Relaxed structures from a DFT study of these cases:
- tetraisopropoxohafnium adsorbed on a full inhibitor layer of acetic acid (bound by AcOH → C2H3O2* + ½ H2; 7.4 per nm²) on bare W(110)
- the reaction Hf(OiPr)4 → C12H27HfO4* + H* (by C-H scission; Hf(OiPr)4 = tetraisopropoxohafnium) at a full inhibitor layer of acetic acid (bound by AcOH → C2H3O2* + ½ H2; 7.4 per nm²) on bare W(110)
- the reaction [C2H3O2]* + Hf(OiPr)4 → OiPr* + [C2H3O2]Hf(OiPr)3* (Hf(OiPr)4 = tetraisopropoxohafnium) at a full inhibitor layer of acetic acid (bound by AcOH → C2H3O2* + ½ H2; 7.4 per nm²) on bare W(110)
- the reaction Hf(OiPr)4 → Hf(OiPr)3* + OiPr* (Hf(OiPr)4 = tetraisopropoxohafnium) at a full inhibitor layer of acetic acid (bound by AcOH → C2H3O2* + ½ H2; 7.4 per nm²) on bare W(110)
- tetraisopropoxohafnium adsorbed on a full inhibitor layer of acetic acid (bound by AcOH → C2H3O2* + ½ H2; 7.4 per nm²), less one molecule per cell, on bare W(110)
- the reaction Hf(OiPr)4 → C12H27HfO4* + H* (by C-H scission; Hf(OiPr)4 = tetraisopropoxohafnium) at a full inhibitor layer of acetic acid (bound by AcOH → C2H3O2* + ½ H2; 7.4 per nm²), less one molecule per cell, on bare W(110)
- the reaction Hf(OiPr)4 → Hf(OiPr)3* + OiPr* (Hf(OiPr)4 = tetraisopropoxohafnium) at a full inhibitor layer of acetic acid (bound by AcOH → C2H3O2* + ½ H2; 7.4 per nm²), less one molecule per cell, on bare W(110)
- the reaction [C2H3O2]* + Hf(OiPr)4 → OiPr* + [C2H3O2]Hf(OiPr)3* (Hf(OiPr)4 = tetraisopropoxohafnium) at a full inhibitor layer of acetic acid (bound by AcOH → C2H3O2* + ½ H2; 7.4 per nm²), less one molecule per cell, on bare W(110)

They can include metastable forms and reference structures, such as a clean host or a free molecule. Learned potentials proposed many of the starting structures, and made any amorphous part.

A slab (C32H58HfO24W84), relaxed in r2SCAN+rVV10 with the first 42 atoms held:
199
Lattice="12.9382 0 0 -5.9863 11.47 0 0 0 32.5" pbc="T T F"
W 3.862 0.273 6
W 11.586 0.819 6
W 6.373 1.365 6
W 1.159 1.912 6
W 8.883 2.458 6
W 3.669 3.004 6
W -1.545 3.55 6
W 6.179 4.096 6
W 0.965 4.643 6
W 8.69 5.189 6
W 3.476 5.735 6
W -1.738 6.281 6
W 5.986 6.827 6
W 0.772 7.374 6
W 8.497 7.92 6
W 3.283 8.466 6
W -1.931 9.012 6
W 5.793 9.558 6
W 0.579 10.104 6
W -4.635 10.651 6
W 3.09 11.197 6
W 0 0 8.235
W 7.724 0.546 8.235
W 2.51 1.092 8.235
W 10.235 1.639 8.235
W 5.021 2.185 8.235
W -0.193 2.731 8.235
W 7.531 3.277 8.235
W 2.317 3.823 8.235
W 10.042 4.37 8.235
W 4.828 4.916 8.235
W -0.386 5.462 8.235
W 7.338 6.008 8.235
W 2.124 6.554 8.235
W -3.09 7.101 8.235
W 4.635 7.647 8.235
W -0.579 8.193 8.235
W 7.145 8.739 8.235
W 1.931 9.285 8.235
W -3.283 9.832 8.235
W 4.441 10.378 8.235
W -0.772 10.924 8.235
W -1.554 3.552 10.45
W 0.973 4.638 10.445
W 3.487 5.742 10.444
W 3.088 11.19 10.446
W 3.86 0.267 10.479
W 11.589 0.815 10.463
W 6.369 1.359 10.478
W 1.156 1.895 10.46
W 8.888 2.451 10.455
W 3.659 2.987 10.472
W 6.183 4.091 10.454
W 8.686 5.201 10.455
W -1.736 6.286 10.458
W 5.985 6.831 10.463
W 0.767 7.376 10.48
W 8.503 7.928 10.474
W 3.277 8.465 10.468
W -1.931 9.023 10.482
W 5.797 9.562 10.48
W 0.57 10.102 10.479
W -4.613 10.662 10.486
W -0.196 2.751 12.633
W 7.542 3.294 12.63
W 2.313 3.857 12.558
W 10.039 4.369 12.641
W -0.399 5.435 12.639
W 0.011 0.052 12.656
W 7.742 0.519 12.66
W 10.194 1.626 12.66
W 5.063 2.176 12.666
W 4.824 4.912 12.656
W 7.341 6.019 12.657
W 2.109 6.542 12.663
W -3.111 7.116 12.667
W 4.645 7.599 12.652
W -0.596 8.167 12.7
W 7.091 8.792 12.683
W 1.963 9.261 12.669
W -3.284 9.889 12.721
W 4.475 10.351 12.69
W -0.755 10.888 12.713
W 2.535 1.162 12.86
O -0.019 0.323 14.719
O 7.598 0.354 14.728
O 2.505 1.624 14.737
O 5.429 2.288 14.729
O -0.285 2.533 14.7
O 7.417 3.262 14.717
O 9.987 4.139 14.716
O -0.467 5.526 14.685
O 7.527 6.158 14.748
O 10.064 1.905 14.755
O 4.861 5.089 14.75
O 2.082 6.784 14.761
O -3.336 6.981 14.759
O 4.675 7.308 14.764
O -0.637 7.741 14.82
O 1.961 9.011 14.756
O 6.754 9.005 14.772
O 4.787 10.121 14.751
O -0.443 10.954 14.803
H 1.781 4.253 14.853
O -3.516 9.972 14.86
C -0.218 1.423 15.301
C 6.397 2.837 15.324
C 9.95 3.03 15.322
C -0.618 6.588 15.346
C 8.561 6.57 15.346
C 5.75 9.534 15.336
C 4.795 6.198 15.353
C 2.03 7.902 15.354
C 0.63 11.336 15.355
H 3.829 2.947 15.495
C 2.849 2.562 15.749
C 1.956 3.787 15.838
H -1.401 9.088 16.071
C -3.374 9.929 16.073
H 0.971 3.618 16.262
H 2.48 4.545 16.426
C -0.484 1.383 16.767
C 6.348 3.007 16.812
C 9.754 3.09 16.809
C 4.894 6.172 16.849
C -0.773 6.361 16.822
C 8.523 6.636 16.84
C -2.124 9.503 16.765
C 5.657 9.473 16.83
C 0.762 11.205 16.842
H 11.421 1.055 16.892
C 2.018 7.922 16.853
O -4.34 10.276 16.912
H 3.717 1.046 17.002
H 8.97 3.81 17.027
H -1.632 5.702 16.956
C 2.965 1.834 17.078
H 6.593 4.041 17.05
H 5.952 6.137 17.111
H 7.946 7.517 17.13
H 4.617 9.335 17.121
H 0.598 10.168 17.126
H 7.743 0.045 17.158
H 0.156 0.65 17.243
H 9.488 2.113 17.208
H -0.357 2.36 17.228
H 5.363 2.765 17.2
H 4.418 5.276 17.247
H 0.104 5.822 17.184
H 1.027 8.22 17.197
H 2.723 8.667 17.219
H 6.273 8.67 17.229
H 5.99 0.34 17.342
H 7.095 2.373 17.289
H 10.671 3.438 17.289
H 8.028 5.758 17.254
H -3.418 6.73 17.258
H 2.246 6.941 17.261
H 4.464 7.063 17.292
H -1.7 10.374 17.269
H 5.992 10.417 17.254
H 2.014 1.384 17.362
H -0.908 7.273 17.394
H -2.379 8.761 17.533
H 3.258 2.526 17.873
Hf -4.248 10.233 18.935
H 10.922 1.102 19.124
H 6.309 7.27 19.243
H 5.285 1.289 19.282
H -0.232 10.227 19.327
O -4.266 8.423 19.538
H 8.6 6.4 19.647
O 7.116 11.073 19.623
H 0.192 2.265 19.698
O -2.734 11.086 19.73
H 4.504 11.067 19.955
C 10.96 0.574 20.079
C 8.236 7.266 20.217
C 4.933 1.214 20.313
C 6.718 7.234 20.254
C -0.595 10.202 20.356
C 12.401 0.423 20.537
H 4.171 1.978 20.47
H -1.036 9.222 20.544
C -1.623 11.301 20.574
C 0.177 1.758 20.666
H 6.361 6.322 20.736
H 10.386 1.145 20.812
H 6.338 8.096 20.809
H 5.773 1.414 20.981
H 1.21 1.608 20.988
H 0.26 10.333 21.024
H -0.325 2.403 21.39
H -3.001 7.279 21.546
H 6.423 11.386 21.513
C 8.849 7.236 21.606
H -1.979 11.254 21.613
H 8.566 6.323 22.134
H 8.499 8.093 22.186

A slab (C32H58HfO24W84), relaxed in r2SCAN+rVV10 with the first 42 atoms held:
199
Lattice="12.9382 0 0 -5.9863 11.47 0 0 0 32.5" pbc="T T F"
W 3.862 0.273 6
W 11.586 0.819 6
W 6.373 1.365 6
W 1.159 1.912 6
W 8.883 2.458 6
W 3.669 3.004 6
W -1.545 3.55 6
W 6.179 4.096 6
W 0.965 4.643 6
W 8.69 5.189 6
W 3.476 5.735 6
W -1.738 6.281 6
W 5.986 6.827 6
W 0.772 7.374 6
W 8.497 7.92 6
W 3.283 8.466 6
W -1.931 9.012 6
W 5.793 9.558 6
W 0.579 10.104 6
W -4.635 10.651 6
W 3.09 11.197 6
W 0 0 8.235
W 7.724 0.546 8.235
W 2.51 1.092 8.235
W 10.235 1.639 8.235
W 5.021 2.185 8.235
W -0.193 2.731 8.235
W 7.531 3.277 8.235
W 2.317 3.823 8.235
W 10.042 4.37 8.235
W 4.828 4.916 8.235
W -0.386 5.462 8.235
W 7.338 6.008 8.235
W 2.124 6.554 8.235
W -3.09 7.101 8.235
W 4.635 7.647 8.235
W -0.579 8.193 8.235
W 7.145 8.739 8.235
W 1.931 9.285 8.235
W -3.283 9.832 8.235
W 4.441 10.378 8.235
W -0.772 10.924 8.235
W 8.886 2.452 10.447
W 3.671 3.003 10.443
W -1.546 3.552 10.448
W 8.683 5.2 10.45
W 3.091 11.188 10.448
W 3.854 0.275 10.466
W 11.591 0.81 10.469
W 6.372 1.363 10.473
W 1.154 1.918 10.47
W 6.182 4.086 10.454
W 0.972 4.642 10.458
W 3.481 5.735 10.461
W -1.734 6.29 10.459
W 5.983 6.844 10.474
W 0.771 7.372 10.473
W 8.495 7.925 10.479
W 3.287 8.464 10.465
W -1.936 9.015 10.457
W 5.8 9.56 10.488
W 0.576 10.108 10.459
W -4.636 10.644 10.495
W 10.213 1.656 12.635
W 7.52 3.257 12.644
W 10.045 4.354 12.614
W 4.817 4.901 12.638
W 7.364 5.988 12.649
W 12.86 0.062 12.72
W 7.752 0.53 12.667
W 2.533 1.126 12.652
W 5.023 2.186 12.682
W -0.177 2.758 12.663
W 2.32 3.849 12.678
W -0.41 5.479 12.656
W 2.101 6.552 12.664
W -3.101 7.1 12.676
W 4.68 7.638 12.706
W -0.604 8.193 12.674
W 1.954 9.258 12.655
W -3.236 9.84 12.706
W 4.422 10.344 12.683
W -0.733 10.904 12.663
W 7.13 8.733 12.812
H -4.948 10.23 13.536
O 2.514 0.908 14.714
O 10.242 1.942 14.719
O 0.048 2.925 14.74
O 7.334 3.15 14.716
O 2.12 3.746 14.742
O 10.049 4.145 14.678
O 4.86 5.072 14.69
O -0.472 5.689 14.721
O 7.645 5.837 14.689
O -3.256 6.735 14.742
O -0.684 7.908 14.748
O 1.954 9.032 14.719
O 4.495 10.551 14.731
O -0.46 10.96 14.72
O 12.424 0.171 14.815
O 7.586 0.329 14.752
O 5.26 2.334 14.761
O 2.074 6.807 14.765
O 4.642 7.284 14.807
O -3.025 10.195 14.791
H 8.385 8.358 14.966
C 7.337 8.598 15.095
C 6.292 2.792 15.335
C 10.214 3.061 15.302
C 1.095 3.309 15.339
C 4.72 6.143 15.347
C 8.684 6.203 15.316
C -0.648 6.784 15.333
H 6.789 7.681 15.254
C 2.057 7.936 15.339
C -3.135 11.323 15.341
C 0.596 11.291 15.332
C 5.375 11.219 15.352
C 7.333 9.318 16.442
H 7.35 10.404 16.356
H 10.172 0.737 16.741
C 3.153 0.03 16.794
C 11.024 0.067 16.775
C 6.315 2.922 16.827
C 10.411 3.145 16.785
C 1.121 3.241 16.834
C 4.66 5.965 16.831
C 8.663 5.977 16.789
C -0.791 6.729 16.817
C 2.173 8.025 16.828
H 5.241 8.831 16.764
C 0.622 11.063 16.81
H 3.702 0.966 16.911
H 8.515 4.914 16.974
H 3.966 5.151 17.05
H 0.102 10.131 17.031
H 11.303 2.594 17.065
H 6.589 3.943 17.086
H 10.522 4.181 17.079
H -1.436 5.894 17.077
H 3.044 8.638 17.069
H 0.743 2.27 17.158
H 7.087 2.27 17.238
H 2.136 3.384 17.202
H 0.469 4.015 17.245
H 5.648 5.66 17.176
H 7.82 6.515 17.213
H -1.199 7.66 17.209
H 1.3 8.533 17.23
O -4.408 8.998 17.2
H -2.256 10.662 17.173
H 1.645 11.042 17.181
H 6.054 0.384 17.316
H 11.855 0.532 17.303
H 5.348 2.68 17.263
H 9.56 2.713 17.318
H 9.569 6.326 17.272
H 0.178 6.529 17.275
H 2.266 7.043 17.281
C 6.182 8.83 17.312
H 4.713 10.649 17.3
H 2.217 0.118 17.352
H 4.377 6.866 17.355
H 6.399 7.8 17.593
H 6.09 9.413 18.236
H 0.477 0.685 18.932
Hf -3.836 9.009 19.026
H 0.094 8.556 19.113
O -1.886 9 19.056
H 6.476 5.79 19.247
H 2.745 1.425 19.602
H 7.977 4.926 19.625
H -0.241 10.964 19.616
C -0.703 8.868 19.804
O -4.535 10.61 19.833
C 0.868 0.415 19.925
O 8.421 7.488 19.998
C 7.136 5.469 20.057
C 1.924 1.433 20.321
H 1.502 2.439 20.355
H -1.166 6.848 20.399
C -0.324 10.213 20.403
H 5.845 7.861 20.57
H 5.928 11.091 20.587
H 6.578 4.792 20.707
C 7.626 6.683 20.83
C 12.643 0.37 20.901
C -0.866 7.789 20.863
H 0.63 10.156 20.93
H 12.144 1.34 20.959
H -1.092 10.539 21.108
H 2.326 1.189 21.307
C 6.473 7.502 21.39
H 0.066 7.628 21.41
H -1.641 8.077 21.578
H 8.255 6.337 21.663
H 0.064 0.103 21.898
H 6.85 8.367 21.936
H 5.857 6.903 22.063

A slab (C32H58HfO24W84), relaxed in r2SCAN+rVV10 with the first 42 atoms held:
199
Lattice="12.9382 0 0 -5.9863 11.47 0 0 0 32.5" pbc="T T F"
W 3.862 0.273 6
W 11.586 0.819 6
W 6.373 1.365 6
W 1.159 1.912 6
W 8.883 2.458 6
W 3.669 3.004 6
W -1.545 3.55 6
W 6.179 4.096 6
W 0.965 4.643 6
W 8.69 5.189 6
W 3.476 5.735 6
W -1.738 6.281 6
W 5.986 6.827 6
W 0.772 7.374 6
W 8.497 7.92 6
W 3.283 8.466 6
W -1.931 9.012 6
W 5.793 9.558 6
W 0.579 10.104 6
W -4.635 10.651 6
W 3.09 11.197 6
W 0 0 8.235
W 7.724 0.546 8.235
W 2.51 1.092 8.235
W 10.235 1.639 8.235
W 5.021 2.185 8.235
W -0.193 2.731 8.235
W 7.531 3.277 8.235
W 2.317 3.823 8.235
W 10.042 4.37 8.235
W 4.828 4.916 8.235
W -0.386 5.462 8.235
W 7.338 6.008 8.235
W 2.124 6.554 8.235
W -3.09 7.101 8.235
W 4.635 7.647 8.235
W -0.579 8.193 8.235
W 7.145 8.739 8.235
W 1.931 9.285 8.235
W -3.283 9.832 8.235
W 4.441 10.378 8.235
W -0.772 10.924 8.235
W 8.884 2.452 10.449
W 3.669 3.006 10.439
W -1.549 3.553 10.45
W 3.857 0.275 10.461
W 11.59 0.811 10.46
W 6.373 1.36 10.47
W 1.153 1.922 10.463
W 6.181 4.087 10.454
W 0.97 4.643 10.459
W 8.684 5.197 10.455
W 3.48 5.738 10.461
W -1.735 6.288 10.461
W 5.983 6.844 10.475
W 0.773 7.373 10.477
W 8.495 7.922 10.478
W 3.29 8.468 10.472
W -1.933 9.013 10.455
W 5.798 9.56 10.493
W 0.58 10.107 10.461
W -4.632 10.64 10.484
W 3.094 11.185 10.456
W 2.534 1.128 12.642
W 10.211 1.651 12.623
W 7.503 3.255 12.645
W 10.044 4.348 12.631
W 4.811 4.905 12.639
W 12.886 0.065 12.676
W 7.747 0.525 12.671
W 5.01 2.186 12.666
W -0.187 2.764 12.663
W 2.313 3.849 12.68
W -0.417 5.478 12.659
W 7.362 5.985 12.654
W 2.102 6.554 12.666
W -3.101 7.091 12.676
W 4.685 7.647 12.715
W -0.601 8.194 12.676
W 1.965 9.264 12.666
W -3.232 9.837 12.696
W 4.439 10.352 12.72
W -0.733 10.903 12.662
W 7.137 8.721 12.811
H -4.94 10.222 13.51
O 12.561 0.237 14.729
O 2.523 0.913 14.697
O 10.123 1.879 14.696
O 5.2 2.323 14.737
O 0.009 2.954 14.745
O 7.271 3.139 14.723
O 2.088 3.765 14.736
O 9.949 4.085 14.709
O 4.849 5.076 14.697
O -0.492 5.693 14.722
O 7.642 5.824 14.699
O -3.251 6.703 14.731
O 1.962 9.028 14.732
O -0.472 10.961 14.719
O 7.574 0.33 14.757
O 2.069 6.801 14.768
O 4.648 7.29 14.809
O -0.695 7.911 14.757
O -3.027 10.197 14.783
O 4.603 10.674 14.794
H 8.417 8.354 14.989
C 7.364 8.589 15.093
C 6.219 2.783 15.328
C 9.934 2.97 15.301
C 1.04 3.386 15.337
C 8.688 6.179 15.318
C -0.69 6.783 15.336
H 6.818 7.675 15.278
C 2.055 7.928 15.347
C -3.131 11.329 15.325
C 0.584 11.29 15.334
C 5.523 11.353 15.337
C 4.726 6.15 15.352
H 7.421 10.441 16.238
C 7.323 9.373 16.397
H 11.504 1.429 16.739
H 5.179 9.091 16.652
C 3.161 0.045 16.774
C 11.391 0.35 16.755
C 6.188 2.911 16.819
C 9.643 2.948 16.769
C 1.05 3.472 16.831
C 4.69 5.992 16.839
C 8.691 6.05 16.799
C -0.912 6.721 16.813
C 2.171 8.006 16.837
C 0.611 11.047 16.811
H 3.759 0.952 16.872
H 8.829 3.632 16.97
H 0.104 10.104 17.014
H 9.371 1.948 17.086
H 6.46 3.926 17.097
H 1.317 4.489 17.125
H 4.04 5.151 17.087
H 7.879 5.404 17.12
H -1.305 5.74 17.071
H -1.592 7.513 17.126
H 3.067 8.581 17.082
H 10.434 0.068 17.188
H 5.196 2.686 17.204
H 1.819 2.8 17.219
H 0.082 3.206 17.25
H 9.64 5.677 17.167
H 5.697 5.751 17.179
H 8.533 7.051 17.204
H 1.323 8.55 17.242
C 6.103 8.993 17.224
H -2.29 10.657 17.172
H 1.636 11.032 17.179
H 2.228 0.2 17.323
H 6.032 0.35 17.332
H 6.926 2.246 17.268
H 10.512 3.288 17.339
H 0.032 6.844 17.344
H 4.372 6.892 17.345
H 2.226 7.018 17.285
O -4.475 9.058 17.25
H 6.214 11.433 17.367
H 6.229 7.946 17.498
H 6.028 9.57 18.151
H 0.714 1.276 18.787
H -0.062 8.694 18.992
Hf -3.966 9.307 19.085
O -2.031 9.157 19.156
H 6.69 5.918 19.279
H 3.081 1.544 19.472
O -4.626 11.023 19.65
C 1.04 0.914 19.774
C -0.806 8.879 19.781
H -1.245 6.783 20.005
H -0.308 10.969 19.953
H 8.179 5.348 20.053
C 2.274 1.696 20.193
C 7.194 5.78 20.239
H 5.502 7.959 20.174
O 8.177 7.958 20.201
H 2.058 2.765 20.251
H 11.961 0.501 20.411
C -0.927 7.621 20.628
C -0.357 10.085 20.591
C -0.114 1.077 20.748
H -0.407 2.126 20.828
H 6.609 5.08 20.839
C 7.329 7.12 20.942
H 0.627 9.917 21.032
H 0.025 7.368 21.1
C 5.981 7.796 21.143
H 2.619 1.355 21.172
H -1.679 7.769 21.408
H -1.071 10.281 21.395
H 6.112 8.765 21.628
H 0.177 0.719 21.738
H 5.319 7.183 21.758
H 7.796 6.958 21.924
